Relaxed structures: P21/c Pd7Se2(100) on P-62m Pd2Si(11-21)

2 cells of Pd7Se2(100) on 2 of Pd2Si(11-21), with [001] along [11-2-6]; the film is strained by +4.4% and +0.6% in the plane and −3.5% along its normal. The learned potential PET-MAD placed the film on the substrate, for up to three pairs of terminations. DFT then relaxed up to 6 Å on each side of the interface, with the rest of the substrate held and the rest of the film rigid, and the same atoms of each slab alone.

The interface (144 Pd, 24 Se and 30 Si atoms), relaxed in r2SCAN+rVV10:
198
Lattice="-6.1629 7.252 0 -8.5335 -7.252 0 0 0 40.32" pbc="T T F"
Pd -5.24 -2.48 6.834
Pd -4.055 4.772 6.834
Si -14.101 -0.698 6.853
Si -6.752 -0.698 6.853
Pd -8.043 -5.579 7.272
Pd -10.814 -4.555 7.331
Pd -9.072 -0.201 7.271
Pd -1.724 -0.201 7.271
Pd -6.857 1.673 7.272
Pd -9.629 2.697 7.331
Si -5.94 -4.566 7.766
Pd -7.85 -2.751 7.836
Si -10.414 -2.113 7.769
Si -3.066 -2.113 7.769
Pd -11.896 0.049 7.836
Pd -4.548 0.049 7.836
Si -4.755 2.686 7.766
Pd -6.665 4.501 7.836
Si -9.723 -5.84 9.027
Si -8.537 1.412 9.027
Pd -14.322 -0.437 9.25
Pd -6.973 -0.437 9.25
Pd -5.171 -2.568 9.617
Pd -3.986 4.684 9.617
Pd -9.809 -3.454 9.697
Pd -10.883 1.872 9.694
Pd -3.535 1.872 9.694
Pd -8.624 3.798 9.697
Pd -7.476 -5.038 10.012
Pd -9.7 -0.686 10.01
Pd -2.351 -0.686 10.01
Pd -6.29 2.214 10.012
Si -7.718 -2.45 10.318
Si -12.214 -0.028 10.317
Si -4.866 -0.028 10.317
Si -6.533 4.803 10.318
Pd -8.6 1.472 11.503
Pd -1.251 1.472 11.503
Si -10.195 3.35 11.474
Si -2.847 3.35 11.474
Pd -6.366 -3.446 12.028
Pd -11.454 -1.525 12.028
Pd -4.106 -1.525 12.028
Pd -6.808 -0.635 11.976
Pd -5.181 3.806 12.028
Pd -5.623 6.616 11.976
Pd -11.336 1.244 12.449
Pd -3.987 1.255 12.42
Pd -7.942 4.139 12.424
Pd -9.117 -3.113 12.451
Si -1.979 -0.527 12.632
Si -6.509 1.871 12.627
Si -7.704 -5.361 12.655
Si -9.347 -0.514 12.658
Si -5.718 -1.903 13.848
Pd -10.298 3.477 13.839
Pd -2.953 3.47 13.839
Si -4.547 5.335 13.85
Pd -1.165 1.349 14.297
Pd -8.494 1.37 14.301
Pd -8.056 -1.403 14.511
Pd -5.843 0.418 14.453
Pd -13.196 0.471 14.503
Pd -6.816 5.83 14.469
Pd -6.816 -3.958 14.697
Pd -10.874 -1.169 14.697
Pd -3.443 -1.088 14.746
Pd -5.705 3.223 14.761
Si -3.594 1.391 14.88
Si -8.141 3.769 14.881
Si -9.33 -3.407 15.011
Si -11.014 1.397 15.005
Pd -5.657 -1.884 16.312
Pd -4.563 5.295 16.315
Pd -11.236 -4.06 16.509
Pd -10.074 3.154 16.503
Pd -8.439 -4.918 16.643
Pd -9.664 0.27 16.643
Si -7.197 -0.047 16.664
Si -6.136 7.093 16.668
Pd -2.191 0.575 16.777
Pd -7.555 2.264 16.781
Pd -4.928 1.329 16.881
Pd -7.919 5.075 16.882
Si -6.18 -4.212 17.121
Si -10.703 -1.849 17.128
Pd -8.242 -2.166 17.206
Pd -12.409 0.563 17.188
Si -3.752 -1.032 17.419
Si -5.679 3.515 17.396
Pd -9.784 -3.561 18.799
Pd -5.531 -0.353 18.834
Pd -10.791 1.834 18.809
Pd -6.136 5.379 18.8
Pd -8.588 -6.414 18.912
Pd -8.179 0.201 18.912
Pd -4.01 -2.766 18.955
Pd -3.961 3.558 18.968
Pd -7.061 -4.122 19.224
Pd -10.704 -0.953 19.232
Pd -2.498 -0.502 19.362
Pd -6.429 2.389 19.35
Se -2.147 1.865 20.117
Se -8.822 2.435 20.096
Se -6.257 -2.091 20.376
Se -12.867 -1.368 20.361
Pd -8.631 -2.112 20.827
Pd -12.383 0.943 20.853
Pd -4.372 1.298 20.867
Pd -7.91 4.533 20.878
Pd -8.671 -4.914 21.427
Pd -9.618 0.53 21.413
Pd -4.245 -1.368 21.508
Pd -6.862 0.179 21.521
Pd -5.293 3.981 21.501
Pd -6.417 6.819 21.542
Pd -11.087 -3.334 21.585
Pd -10.781 3.168 21.587
Se -6.682 -4.878 22.817
Se -9.969 -1.423 22.803
Se -2.259 -1.168 22.791
Se -5.829 2.049 22.773
Pd -8.265 2.581 22.85
Pd -6.658 -2.337 22.886
Pd -12.483 -1.064 22.881
Pd -2.4 1.331 22.852
Pd -9.088 -3.53 23.823
Pd -4.821 0.096 23.823
Pd -10.919 1.133 23.826
Pd -6.652 4.759 23.826
Pd -8.184 -0.232 24.147
Pd -3.917 3.394 24.147
Pd -8.122 -6.459 24.157
Pd -3.855 -2.833 24.157
Pd -6.32 -4.052 25.12
Pd -10.837 -1.629 25.124
Pd -2.053 -0.426 25.12
Pd -6.57 1.997 25.124
Se -6.178 -1.505 25.181
Se -13.365 -1.387 25.194
Se -1.911 2.122 25.181
Se -9.099 2.239 25.194
Pd -8.296 -2.331 26.267
Pd -12.204 0.588 26.279
Pd -4.029 1.295 26.267
Pd -7.938 4.214 26.279
Pd -8.487 -5.128 26.67
Pd -4.22 -1.502 26.67
Pd -9.434 0.312 26.669
Pd -5.167 3.938 26.669
Pd -10.928 -3.594 27.06
Pd -6.661 0.032 27.06
Pd -10.578 2.954 27.071
Pd -6.311 6.58 27.071
Se -9.77 -1.616 28.144
Se -5.503 2.01 28.144
Se -6.534 -5.128 28.158
Pd -6.386 -2.581 28.218
Se -2.267 -1.502 28.158
Pd -12.299 -1.375 28.214
Pd -2.12 1.045 28.218
Pd -8.033 2.251 28.214
Pd -8.885 -3.813 29.166
Pd -4.618 -0.187 29.166
Pd -10.673 0.902 29.171
Pd -6.407 4.528 29.171
Pd -7.97 -6.688 29.483
Pd -3.704 -3.062 29.483
Pd -7.996 -0.462 29.482
Pd -3.729 3.164 29.482
Pd -6.199 -4.256 30.468
Pd -10.673 -1.814 30.462
Pd -1.933 -0.63 30.468
Pd -6.406 1.811 30.462
Se -5.968 -1.777 30.552
Se -13.153 -1.644 30.56
Se -1.701 1.849 30.552
Se -8.886 1.982 30.56
Pd -8.234 -2.481 31.563
Pd -12.099 0.488 31.569
Pd -3.967 1.145 31.563
Pd -7.832 4.114 31.569
Pd -8.277 -5.281 32.076
Pd -4.01 -1.655 32.076
Pd -9.329 0.07 32.078
Pd -5.062 3.696 32.078
Pd -10.728 -3.876 32.353
Pd -6.461 -0.25 32.353
Pd -10.316 2.724 32.356
Pd -6.049 6.35 32.356
Pd -6.187 -2.952 33.188
Pd -11.948 -1.615 33.179
Pd -1.92 0.674 33.188
Pd -7.681 2.011 33.179
Se -9.592 -1.937 33.508
Se -5.325 1.688 33.508
Se -12.415 1.922 33.511
Se -8.148 5.548 33.511

The strained slab of P21/c Pd7Se2(100) alone (84 Pd and 24 Se atoms), relaxed in r2SCAN+rVV10:
108
Lattice="-6.1629 7.252 0 -8.5335 -7.252 0 0 0 28" pbc="T T F"
Se -6.928 -1.813 6.581
Se -12.949 -0.682 6.579
Se -2.661 1.813 6.581
Se -8.682 2.944 6.579
Pd -8.743 -6.301 7.064
Pd -4.476 -2.675 7.064
Pd -8.227 0.385 7.058
Pd -3.96 4.011 7.058
Pd -9.684 -3.696 7.196
Pd -5.417 -0.07 7.196
Pd -10.648 1.736 7.193
Pd -6.381 5.362 7.193
Pd -6.841 -4.002 7.647
Pd -10.8 -1.124 7.631
Pd -2.574 -0.376 7.647
Pd -6.533 2.502 7.631
Pd -8.358 -1.864 8.657
Pd -12.664 0.715 8.661
Pd -4.091 1.762 8.657
Pd -8.397 4.341 8.661
Pd -8.745 -4.912 9.419
Pd -4.478 -1.286 9.419
Pd -9.606 0.608 9.41
Pd -5.339 4.234 9.41
Pd -11.086 -3.337 9.545
Pd -6.819 0.289 9.545
Pd -10.772 3.169 9.554
Pd -6.505 6.795 9.554
Se -6.651 -4.909 10.6
Se -9.942 -1.453 10.594
Se -2.385 -1.283 10.6
Se -5.675 2.173 10.594
Pd -6.701 -2.365 10.713
Pd -12.447 -1.016 10.71
Pd -2.434 1.261 10.713
Pd -8.18 2.61 10.71
Pd -9.112 -3.499 11.668
Pd -4.845 0.127 11.668
Pd -10.943 1.165 11.671
Pd -6.676 4.791 11.671
Pd -8.145 -6.427 12.002
Pd -3.878 -2.801 12.002
Pd -8.208 -0.201 11.992
Pd -3.941 3.425 11.992
Pd -6.344 -4.02 12.964
Pd -10.86 -1.597 12.969
Se -6.201 -1.473 13.026
Se -13.389 -1.355 13.039
Pd -2.077 -0.394 12.964
Pd -6.593 2.029 12.969
Se -1.934 2.153 13.026
Se -9.122 2.271 13.039
Pd -8.32 -2.299 14.111
Pd -12.228 0.62 14.123
Pd -4.053 1.327 14.111
Pd -7.961 4.246 14.123
Pd -8.511 -5.096 14.514
Pd -4.244 -1.47 14.514
Pd -9.457 0.344 14.514
Pd -5.191 3.97 14.514
Pd -10.952 -3.562 14.905
Pd -6.685 0.064 14.905
Pd -10.602 2.986 14.915
Pd -6.335 6.612 14.915
Se -6.558 -5.097 16.002
Se -9.794 -1.585 15.989
Se -2.291 -1.471 16.002
Se -5.527 2.041 15.989
Pd -6.41 -2.55 16.062
Pd -12.323 -1.343 16.058
Pd -2.143 1.077 16.062
Pd -8.056 2.283 16.058
Pd -8.908 -3.782 17.01
Pd -4.642 -0.156 17.01
Pd -10.697 0.934 17.015
Pd -6.43 4.56 17.015
Pd -7.994 -6.657 17.328
Pd -3.727 -3.03 17.328
Pd -8.02 -0.43 17.326
Pd -3.753 3.196 17.326
Pd -6.223 -4.225 18.312
Pd -10.696 -1.783 18.306
Pd -1.956 -0.599 18.312
Pd -6.429 1.843 18.306
Se -5.992 -1.746 18.396
Se -13.176 -1.612 18.405
Se -1.725 1.88 18.396
Se -8.91 2.014 18.405
Pd -8.258 -2.45 19.407
Pd -12.122 0.519 19.414
Pd -3.991 1.176 19.407
Pd -7.856 4.145 19.414
Pd -8.301 -5.249 19.92
Pd -4.034 -1.623 19.92
Pd -9.353 0.102 19.922
Pd -5.086 3.728 19.922
Pd -10.751 -3.845 20.198
Pd -6.484 -0.219 20.198
Pd -10.34 2.756 20.2
Pd -6.073 6.382 20.2
Pd -6.21 -2.921 21.032
Pd -11.971 -1.584 21.023
Pd -1.944 0.705 21.032
Pd -7.705 2.042 21.023
Se -6.275 -5.298 21.355
Se -9.616 -1.906 21.353
Se -2.009 -1.672 21.355
Se -5.349 1.72 21.353

The interface (144 Pd, 24 Se and 30 Si atoms), relaxed in r2SCAN+rVV10:
198
Lattice="-6.1629 7.252 0 -8.5335 -7.252 0 0 0 40.32" pbc="T T F"
Pd -5.24 -2.48 6.766
Si -14.101 -0.698 6.785
Si -6.752 -0.698 6.785
Pd -4.055 4.772 6.766
Pd -8.043 -5.579 7.204
Pd -9.072 -0.201 7.203
Pd -1.724 -0.201 7.203
Pd -6.857 1.673 7.204
Pd -10.814 -4.555 7.263
Pd -9.629 2.697 7.263
Si -5.94 -4.566 7.698
Si -10.414 -2.113 7.702
Si -3.066 -2.113 7.702
Si -4.755 2.686 7.698
Pd -7.85 -2.751 7.768
Pd -11.896 0.049 7.768
Pd -4.548 0.049 7.768
Pd -6.665 4.501 7.768
Si -9.723 -5.84 8.959
Si -8.537 1.412 8.959
Pd -14.322 -0.437 9.182
Pd -6.973 -0.437 9.182
Pd -5.171 -2.568 9.549
Pd -3.986 4.684 9.549
Pd -9.809 -3.454 9.629
Pd -10.883 1.872 9.626
Pd -3.535 1.872 9.626
Pd -8.624 3.798 9.629
Pd -7.476 -5.038 9.944
Pd -9.7 -0.686 9.942
Pd -2.351 -0.686 9.942
Pd -6.29 2.214 9.944
Si -7.718 -2.45 10.25
Si -12.214 -0.028 10.249
Si -4.866 -0.028 10.249
Si -6.533 4.803 10.25
Pd -8.6 1.472 11.435
Pd -1.251 1.472 11.435
Si -10.195 3.35 11.406
Si -2.847 3.35 11.406
Pd -6.808 -0.635 11.908
Pd -5.623 6.616 11.908
Pd -6.366 -3.446 11.96
Pd -11.454 -1.525 11.96
Pd -4.106 -1.525 11.96
Pd -5.181 3.806 11.96
Pd -9.158 -3.155 12.403
Pd -11.296 1.277 12.404
Pd -3.921 1.266 12.416
Pd -7.965 4.07 12.414
Si -7.689 -5.385 12.547
Si -9.327 -0.535 12.544
Si -2.001 -0.51 12.522
Si -6.521 1.891 12.519
Si -13.07 -1.897 13.74
Si -5.735 -1.909 13.739
Pd -10.307 3.507 13.914
Pd -2.982 3.488 13.914
Pd -9.622 -5.819 14.259
Pd -5.873 0.49 14.316
Pd -8.61 1.288 14.26
Pd -6.885 5.863 14.312
Pd -8.023 -1.469 14.39
Pd -13.148 0.429 14.396
Pd -6.925 -4.061 14.531
Pd -10.761 -1.063 14.531
Pd -3.516 -1.015 14.637
Pd -5.77 3.3 14.638
Si -9.377 -3.361 14.989
Si -3.623 1.444 14.987
Si -11.064 1.464 14.997
Si -8.183 3.791 14.976
Pd -5.766 -2.071 16.142
Pd -12.917 -1.902 16.142
Si -7.347 -0.177 16.316
Si -14.539 -0.044 16.318
Pd -8.433 -4.842 16.631
Pd -9.755 0.295 16.642
Pd -11.139 -4.038 16.726
Pd -2.162 0.359 16.674
Pd -7.351 2.178 16.664
Pd -10.09 3.095 16.724
Pd -4.926 0.463 16.87
Pd -7.031 4.927 16.864
Si -3.298 -1.738 16.963
Si -5.097 2.961 16.962
Pd -8.545 -2.176 17.156
Pd -12.37 0.803 17.171
Si -6.364 -3.966 17.525
Si -10.959 -1.602 17.54
Pd -8.717 -6.566 18.623
Pd -7.994 0.274 18.621
Pd -4.804 -2.233 18.683
Pd -4.375 4.373 18.682
Pd -2.119 -1.379 19.023
Pd -5.659 1.865 19.02
Se -2.374 1.875 19.143
Se -8.811 2.637 19.139
Pd -10.218 -3.028 19.344
Pd -11.243 2.341 19.336
Pd -7.73 -4.051 19.382
Pd -10.633 -0.277 19.4
Se -6.173 -0.654 19.939
Se -5.724 5.983 19.927
Pd -3.897 0.094 20.413
Pd -6.815 3.855 20.424
Pd -8.414 -1.466 20.777
Pd -13.082 0.812 20.758
Pd -3.866 2.743 20.998
Pd -9.442 4.242 20.998
Pd -5.966 -2.793 21.183
Pd -12.183 -1.821 21.18
Pd -1.372 1.011 21.221
Pd -8.12 1.505 21.216
Pd -10.021 -3.589 22.147
Pd -10.719 2.035 22.141
Se -7.039 -4.609 22.333
Se -10.222 -1.044 22.331
Se -2.654 -1.03 22.306
Pd -6.012 -0.134 22.341
Se -5.918 2.441 22.309
Pd -6.253 5.917 22.335
Pd -3.503 1.138 23.298
Pd -7.915 3.646 23.3
Pd -7.817 -2.437 23.371
Pd -12.238 0.078 23.367
Pd -8.691 -5.825 23.632
Pd -4.425 -2.199 23.632
Pd -8.72 0.361 23.622
Pd -4.453 3.987 23.622
Pd -6.026 -4.435 24.595
Pd -10.526 -2.032 24.599
Pd -1.759 -0.809 24.595
Pd -6.259 1.594 24.599
Se -10.695 -4.566 24.669
Se -6.428 -0.94 24.669
Se -9.652 2.546 24.656
Se -5.385 6.172 24.656
Pd -10.809 0.589 25.742
Pd -6.542 4.215 25.742
Pd -8.558 -3.739 25.754
Pd -4.292 -0.113 25.754
Pd -8.384 -0.96 26.144
Pd -13.6 0.852 26.145
Pd -4.117 2.666 26.144
Pd -9.333 4.478 26.145
Pd -5.961 -2.516 26.546
Pd -12.48 -1.805 26.535
Pd -1.695 1.11 26.546
Pd -8.213 1.821 26.535
Se -7.123 -4.473 27.633
Se -10.342 -0.981 27.619
Se -2.856 -0.847 27.633
Se -6.075 2.645 27.619
Pd -10.511 -3.516 27.689
Pd -6.244 0.11 27.689
Pd -10.748 2.514 27.693
Pd -6.481 6.14 27.693
Pd -8.046 -2.284 28.663
Pd -12.353 0.275 28.66
Pd -3.78 1.342 28.663
Pd -8.087 3.901 28.66
Pd -8.913 -5.618 28.929
Pd -4.646 -1.992 28.929
Pd -8.936 0.606 28.928
Pd -4.67 4.231 28.928
Pd -6.208 -4.232 29.923
Pd -10.738 -1.835 29.92
Pd -1.942 -0.606 29.923
Pd -6.472 1.791 29.92
Se -10.825 -4.346 30.036
Se -6.558 -0.72 30.036
Se -9.875 2.701 30.031
Se -5.609 6.327 30.031
Pd -8.695 -3.613 31.11
Pd -4.428 0.013 31.11
Pd -10.947 0.726 31.113
Pd -6.681 4.352 31.113
Pd -7.619 -6.163 31.364
Pd -3.352 -2.537 31.364
Pd -8.606 -0.754 31.364
Pd -4.339 2.872 31.364
Pd -6.152 -2.288 31.849
Pd -12.663 -1.574 31.849
Pd -1.885 1.338 31.849
Pd -8.396 2.052 31.849
Pd -10.824 -3.351 32.837
Pd -6.557 0.275 32.837
Pd -10.856 2.865 32.845
Pd -6.59 6.491 32.845
Se -7.117 -4.368 33.108
Se -10.459 -0.955 33.108
Se -2.85 -0.742 33.108
Se -6.192 2.671 33.108
Pd -8.362 -2.29 33.58
Pd -12.305 0.605 33.584
Pd -4.095 1.336 33.58
Pd -8.039 4.231 33.584

The strained slab of P21/c Pd7Se2(100) alone (84 Pd and 24 Se atoms), relaxed in r2SCAN+rVV10:
108
Lattice="-6.1629 7.252 0 -8.5335 -7.252 0 0 0 28" pbc="T T F"
Pd -8.649 -6.155 6.564
Pd -4.377 -2.525 6.565
Pd -8.429 0.275 6.559
Pd -4.168 3.895 6.56
Se -10.497 -4.622 7.068
Se -6.227 -0.993 7.068
Se -9.643 2.347 7.069
Se -5.379 5.97 7.07
Pd -5.885 -4.814 7.273
Pd -10.196 -2.235 7.268
Pd -1.622 -1.19 7.273
Pd -5.926 1.396 7.267
Pd -8.311 -3.963 8.281
Pd -4.045 -0.335 8.284
Pd -10.647 0.296 8.278
Pd -6.383 3.923 8.282
Pd -8.128 -1.212 8.767
Pd -13.391 0.562 8.77
Pd -3.861 2.415 8.771
Pd -9.126 4.187 8.773
Pd -5.772 -2.688 9.036
Pd -12.316 -2.002 9.028
Pd -1.505 0.939 9.036
Pd -8.048 1.623 9.028
Se -6.867 -4.697 10.125
Se -10.154 -1.248 10.12
Se -2.599 -1.072 10.125
Se -5.888 2.377 10.121
Pd -10.256 -3.729 10.203
Pd -5.992 -0.104 10.203
Pd -10.561 2.252 10.203
Pd -6.292 5.881 10.203
Pd -7.764 -2.569 11.195
Pd -12.106 -0.015 11.195
Pd -3.498 1.056 11.196
Pd -7.839 3.612 11.196
Pd -8.673 -5.851 11.492
Pd -4.407 -2.225 11.492
Pd -8.702 0.335 11.482
Pd -4.435 3.961 11.482
Se -10.677 -4.593 12.528
Pd -6.007 -4.462 12.454
Pd -10.507 -2.058 12.459
Se -6.41 -0.967 12.528
Pd -1.741 -0.836 12.454
Pd -6.241 1.568 12.459
Se -9.633 2.52 12.516
Se -5.367 6.146 12.516
Pd -8.54 -3.765 13.613
Pd -4.273 -0.139 13.613
Pd -10.791 0.563 13.601
Pd -6.524 4.189 13.601
Pd -8.366 -0.986 14.004
Pd -13.582 0.826 14.004
Pd -4.099 2.64 14.004
Pd -9.315 4.452 14.004
Pd -5.943 -2.542 14.405
Pd -12.461 -1.831 14.395
Pd -1.676 1.084 14.405
Pd -8.194 1.795 14.395
Se -7.104 -4.499 15.492
Pd -10.493 -3.542 15.548
Se -10.323 -1.007 15.478
Se -2.838 -0.873 15.492
Pd -6.226 0.084 15.548
Se -6.056 2.619 15.478
Pd -10.73 2.488 15.552
Pd -6.463 6.114 15.552
Pd -8.028 -2.311 16.522
Pd -12.335 0.249 16.519
Pd -3.761 1.316 16.522
Pd -8.068 3.875 16.519
Pd -8.895 -5.645 16.788
Pd -4.628 -2.019 16.788
Pd -8.918 0.579 16.787
Pd -4.651 4.205 16.787
Pd -6.19 -4.258 17.782
Pd -10.72 -1.861 17.779
Pd -1.923 -0.632 17.782
Pd -6.453 1.765 17.779
Se -10.807 -4.372 17.895
Se -6.54 -0.746 17.895
Se -9.857 2.675 17.89
Se -5.59 6.301 17.89
Pd -8.677 -3.639 18.969
Pd -4.41 -0.013 18.969
Pd -10.929 0.699 18.972
Pd -6.662 4.325 18.972
Pd -7.601 -6.189 19.223
Pd -3.334 -2.563 19.223
Pd -8.587 -0.78 19.223
Pd -4.321 2.846 19.223
Pd -6.134 -2.314 19.709
Pd -12.645 -1.6 19.708
Pd -1.867 1.312 19.709
Pd -8.378 2.026 19.708
Pd -10.806 -3.378 20.696
Pd -6.539 0.248 20.696
Pd -10.838 2.839 20.705
Pd -6.571 6.465 20.705
Se -7.099 -4.394 20.967
Se -10.44 -0.981 20.968
Se -2.832 -0.768 20.967
Se -6.174 2.645 20.968
Pd -8.344 -2.316 21.439
Pd -12.287 0.579 21.443
Pd -4.077 1.31 21.439
Pd -8.02 4.205 21.443

The interface (144 Pd, 24 Se and 30 Si atoms), relaxed in r2SCAN+rVV10:
198
Lattice="-6.1629 7.252 0 -8.5335 -7.252 0 0 0 40.32" pbc="T T F"
Pd -5.24 -2.48 6.83
Si -14.101 -0.698 6.849
Si -6.752 -0.698 6.849
Pd -4.055 4.772 6.83
Pd -8.043 -5.579 7.268
Pd -10.814 -4.555 7.327
Pd -9.072 -0.201 7.267
Pd -1.724 -0.201 7.267
Pd -6.857 1.673 7.268
Pd -9.629 2.697 7.327
Si -5.94 -4.566 7.762
Pd -7.85 -2.751 7.832
Si -10.414 -2.113 7.766
Si -3.066 -2.113 7.766
Pd -11.896 0.049 7.832
Pd -4.548 0.049 7.832
Si -4.755 2.686 7.762
Pd -6.665 4.501 7.832
Si -9.723 -5.84 9.023
Si -8.537 1.412 9.023
Pd -14.322 -0.437 9.246
Pd -6.973 -0.437 9.246
Pd -5.171 -2.568 9.613
Pd -3.986 4.684 9.613
Pd -9.809 -3.454 9.693
Pd -10.883 1.872 9.69
Pd -3.535 1.872 9.69
Pd -8.624 3.798 9.693
Pd -7.476 -5.038 10.008
Pd -9.7 -0.686 10.006
Pd -2.351 -0.686 10.006
Pd -6.29 2.214 10.008
Si -7.718 -2.45 10.314
Si -12.214 -0.028 10.313
Si -4.866 -0.028 10.313
Si -6.533 4.803 10.314
Pd -8.6 1.472 11.499
Pd -1.251 1.472 11.499
Si -10.195 3.35 11.47
Si -2.847 3.35 11.47
Pd -6.366 -3.446 12.024
Pd -11.454 -1.525 12.024
Pd -4.106 -1.525 12.024
Pd -6.808 -0.635 11.972
Pd -5.181 3.806 12.024
Pd -5.623 6.616 11.972
Pd -9.145 -3.179 12.415
Pd -7.978 4.057 12.386
Pd -11.282 1.259 12.461
Pd -3.941 1.253 12.457
Si -7.675 -5.39 12.552
Si -9.344 -0.548 12.556
Si -2.005 -0.538 12.558
Si -6.48 1.867 12.555
Pd -11.463 -3.797 13.907
Si -13.012 -1.932 13.867
Si -5.676 -1.892 13.851
Pd -10.306 3.483 13.948
Pd -6.821 5.712 14.247
Pd -8.037 -1.486 14.33
Pd -1.32 1.195 14.329
Pd -13.196 0.453 14.394
Pd -5.862 0.472 14.397
Pd -8.636 1.251 14.361
Pd -6.871 -4.024 14.697
Pd -10.842 -1.135 14.831
Pd -3.459 -1.005 14.789
Pd -5.603 3.209 14.759
Si -8.1 3.683 14.844
Si -9.354 -3.431 14.933
Si -11.083 1.439 15.05
Si -3.696 1.457 15.126
Si -0.156 -0.072 16.142
Si -7.467 -0.055 16.209
Pd -5.82 -1.903 16.273
Pd -4.687 5.325 16.34
Pd -8.607 -4.929 16.642
Pd -11.293 -3.927 16.689
Pd -7.358 2.337 16.722
Pd -7.618 5.099 16.716
Pd -9.992 3.464 16.758
Pd -8.771 -2.079 16.923
Pd -9.795 0.59 16.882
Pd -2.298 0.524 17.012
Pd -5.083 0.683 17.05
Si -6.283 -4.143 17.089
Pd -12.58 0.676 17.101
Si -5.134 3.103 17.309
Si -11.062 -1.443 17.385
Si -3.648 -1.439 17.469
Pd -7.521 0.205 18.559
Se -9.769 -5.226 18.936
Se -8.871 2.321 18.872
Se -5.572 5.827 18.892
Pd -7.676 -3.732 18.967
Pd -11.326 2.332 18.999
Pd -10.363 -2.895 19.128
Pd -1.816 -1.348 19.213
Pd -3.941 2.372 19.217
Pd -6.567 3.452 19.306
Pd -4.335 -0.442 19.505
Pd -11.091 -0.297 19.46
Se -6.447 -1.69 19.615
Pd -13.752 0.728 19.983
Pd -8.653 -1.288 20.594
Pd -9.468 3.975 20.586
Pd -4.184 4.867 20.631
Pd -2.081 0.82 20.834
Pd -7.984 1.498 21.069
Pd -5.965 -3.461 21.177
Se -5.523 1.922 21.159
Pd -10.672 1.558 21.694
Pd -6.677 5.537 21.693
Pd -10.587 -3.874 21.789
Se -10.748 -1.337 21.833
Se -2.98 -1.241 21.823
Pd -6.16 -0.497 21.828
Se -7.505 -5.077 21.949
Pd -12.758 -0.08 22.632
Pd -8.155 -2.803 22.872
Pd -3.971 0.888 22.874
Pd -8.16 3.394 22.969
Pd -5.128 3.543 22.962
Pd -9.183 -6.231 23.208
Pd -8.991 -0.029 23.205
Pd -4.64 -2.485 23.255
Pd -6.334 -4.769 24.095
Pd -10.834 -2.365 24.099
Pd -2.067 -1.143 24.095
Pd -6.567 1.261 24.099
Se -6.736 -1.274 24.169
Se -9.96 2.213 24.157
Se -2.47 2.352 24.169
Se -5.693 5.839 24.157
Pd -11.117 0.256 25.242
Pd -6.85 3.882 25.242
Pd -8.867 -4.072 25.254
Pd -4.6 -0.446 25.254
Pd -8.692 -1.293 25.644
Pd -13.908 0.519 25.645
Pd -4.426 2.333 25.644
Pd -9.641 4.144 25.645
Pd -6.27 -2.849 26.046
Pd -12.788 -2.138 26.035
Pd -2.003 0.777 26.046
Pd -8.521 1.488 26.035
Se -7.431 -4.806 27.133
Se -10.65 -1.314 27.119
Se -3.164 -1.18 27.133
Se -6.383 2.312 27.119
Pd -10.819 -3.849 27.189
Pd -6.553 -0.223 27.189
Pd -11.056 2.181 27.193
Pd -6.789 5.807 27.193
Pd -8.355 -2.618 28.163
Pd -12.662 -0.058 28.16
Pd -4.088 1.008 28.163
Pd -8.395 3.568 28.16
Pd -9.233 -5.884 28.494
Pd -4.966 -2.258 28.494
Pd -9.261 0.302 28.484
Pd -4.995 3.928 28.484
Pd -6.504 -4.497 29.442
Pd -11.1 -2.158 29.443
Pd -2.237 -0.871 29.442
Pd -6.833 1.468 29.443
Se -10.151 2.372 29.549
Se -5.884 5.998 29.549
Se -6.88 -1.074 29.554
Se -2.613 2.552 29.554
Pd -9.107 -3.905 30.626
Pd -4.84 -0.279 30.626
Pd -11.271 0.495 30.615
Pd -7.004 4.121 30.615
Pd -7.911 -6.458 30.774
Pd -3.644 -2.832 30.774
Pd -8.949 -1.087 30.781
Pd -4.683 2.539 30.781
Pd -6.704 -2.72 31.447
Pd -2.437 0.906 31.447
Pd -12.827 -1.687 31.452
Pd -8.56 1.939 31.452
Pd -11.33 -3.826 32.523
Pd -7.063 -0.2 32.523
Pd -10.991 2.704 32.511
Pd -6.725 6.33 32.511
Pd -9.011 -5.347 33.01
Pd -4.744 -1.721 33.01
Pd -9.872 0.165 33.012
Pd -5.606 3.791 33.012
Pd -12.702 0.577 33.15
Pd -8.436 4.203 33.15
Pd -8.954 -2.484 33.155
Pd -4.688 1.142 33.155
Se -7.006 -4.153 33.505
Se -11.379 -1.613 33.516
Se -2.739 -0.527 33.505
Se -7.112 2.013 33.516
